Relaxed surfaces of InTe (Fm-3m)

Miller indices refer to the conventional cell with roughly a = 6.2 Å. A slab's termination, or an adsorbate's site, needn't be the most stable one. Unless it was free, the lattice is the bulk crystal's, which may come from another functional.

A (100) slab (3 In and 3 Te atoms), relaxed in RPBE:
6
Lattice="4.5069 0 0 0 4.5069 0 0 0 20.7137" pbc="T T F"
Te 2.253 2.253 6.979
In 0 0 7.219
Te 0 0 10.357
In 2.253 2.253 10.357
In 0 0 13.494
Te 2.253 2.253 13.734

A (100) slab with N added as an adsorbate (6 In, 1 N and 6 Te atoms), relaxed in RPBE with the first 8 atoms held:
13
Lattice="4.5069 4.5069 0 -4.5069 4.5069 0 0 0 20.7137" pbc="T T F"
Te -2.253 2.253 5.729
Te 2.253 2.253 5.729
In 0 0 5.969
In 0 4.507 5.969
Te 0 0 9.107
In -2.253 2.253 9.107
In 2.253 2.253 9.107
Te 0 4.507 9.107
Te 2.253 6.281 12.208
In -4.041 4.861 12.306
In -0.466 4.861 12.306
Te 2.253 2.789 12.443
N -2.253 3.685 12.829

A (100) slab (6 In and 6 Te atoms), relaxed in RPBE with the first 8 atoms held:
12
Lattice="4.5069 4.5069 0 -4.5069 4.5069 0 0 0 20.7137" pbc="T T F"
Te -2.253 2.253 5.729
Te 2.253 2.253 5.729
In 0 0 5.969
In 0 4.507 5.969
Te 0 0 9.107
In -2.253 2.253 9.107
In 2.253 2.253 9.107
Te 0 4.507 9.107
In 0 0.003 12.234
In 0 4.51 12.234
Te -2.253 2.254 12.46
Te 2.253 2.255 12.461

A (100) slab with O added as an adsorbate (6 In, 1 O and 6 Te atoms), relaxed in RPBE with the first 8 atoms held:
13
Lattice="4.5069 4.5069 0 -4.5069 4.5069 0 0 0 20.7137" pbc="T T F"
Te -2.253 2.253 5.729
Te 2.253 2.253 5.729
In 0 0 5.969
In 0 4.507 5.969
Te 0 0 9.107
In -2.253 2.253 9.107
In 2.253 2.253 9.107
Te 0 4.507 9.107
In -4.117 4.781 12.256
In -0.39 4.781 12.256
Te 2.253 2.714 12.362
Te 2.253 6.099 12.739
O -2.253 3.671 12.765

A (100) slab with O added as an adsorbate (6 In, 1 O and 6 Te atoms), relaxed in RPBE with the first 8 atoms held:
13
Lattice="4.5069 4.5069 0 -4.5069 4.5069 0 0 0 20.7137" pbc="T T F"
Te -2.253 2.253 5.729
Te 2.253 2.253 5.729
In 0 0 5.969
In 0 4.507 5.969
Te 0 0 9.107
In -2.253 2.253 9.107
In 2.253 2.253 9.107
Te 0 4.507 9.107
In -0.077 0.365 12.297
In 0.23 4.37 12.278
Te -2.254 2.358 12.351
Te -2.068 6.529 12.39
O -1.074 7.912 13.425

A (100) slab with CO added as an adsorbate (1 C, 6 In, 1 O and 6 Te atoms), relaxed in RPBE with the first 8 atoms held:
14
Lattice="4.5069 4.5069 0 -4.5069 4.5069 0 0 0 20.7137" pbc="T T F"
Te -2.253 2.253 5.729
Te 2.253 2.253 5.729
In 0 0 5.969
In 0 4.507 5.969
Te 0 0 9.107
In -2.253 2.253 9.107
In 2.253 2.253 9.107
Te 0 4.507 9.107
In 0 4.51 12.23
In 0 9.011 12.241
Te -2.252 2.254 12.461
Te 2.252 2.254 12.461
C 0 1.138 16.582
O 0 2.017 17.308

A (100) slab with C added as an adsorbate (1 C, 6 In and 6 Te atoms), relaxed in RPBE with the first 8 atoms held:
13
Lattice="4.5069 4.5069 0 -4.5069 4.5069 0 0 0 20.7137" pbc="T T F"
Te -2.253 2.253 5.729
Te 2.253 2.253 5.729
In 0 0 5.969
In 0 4.507 5.969
Te 0 0 9.107
In -2.253 2.253 9.107
In 2.253 2.253 9.107
Te 0 4.507 9.107
C -2.253 2.575 11.57
In -0.458 4.009 12
In 0.458 8.516 12
Te -2.253 6.293 12.593
Te 2.253 5.4 12.829

A (100) slab with CO2H added as an adsorbate (1 C, 1 H, 6 In, 2 O and 6 Te atoms), relaxed in RPBE with the first 8 atoms held:
16
Lattice="4.5069 4.5069 0 -4.5069 4.5069 0 0 0 20.7137" pbc="T T F"
Te -2.253 2.253 5.729
Te 2.253 2.253 5.729
In 0 0 5.969
In 0 4.507 5.969
Te 0 0 9.107
In -2.253 2.253 9.107
In 2.253 2.253 9.107
Te 0 4.507 9.107
In -4.402 4.567 12.257
In -0.105 4.567 12.257
Te 2.253 2.428 12.549
Te 2.253 6.757 12.5
H 2.253 4.3 14.749
C 2.253 2.379 14.838
O 2.253 3.592 15.426
O -2.253 5.848 15.439

A (100) slab with CO2H added as an adsorbate (1 C, 1 H, 6 In, 2 O and 6 Te atoms), relaxed in RPBE with the first 8 atoms held:
16
Lattice="4.5069 4.5069 0 -4.5069 4.5069 0 0 0 20.7137" pbc="T T F"
Te -2.253 2.253 5.729
Te 2.253 2.253 5.729
In 0 0 5.969
In 0 4.507 5.969
Te 0 0 9.107
In -2.253 2.253 9.107
In 2.253 2.253 9.107
Te 0 4.507 9.107
In 0.021 4.456 12.234
Te 2.288 6.716 12.313
Te -2.252 6.722 12.373
In 0.04 8.542 12.851
H 1.2 1.491 14.901
C 4.377 4.631 15.099
O 0.638 1.108 15.611
O 3.588 3.999 15.757
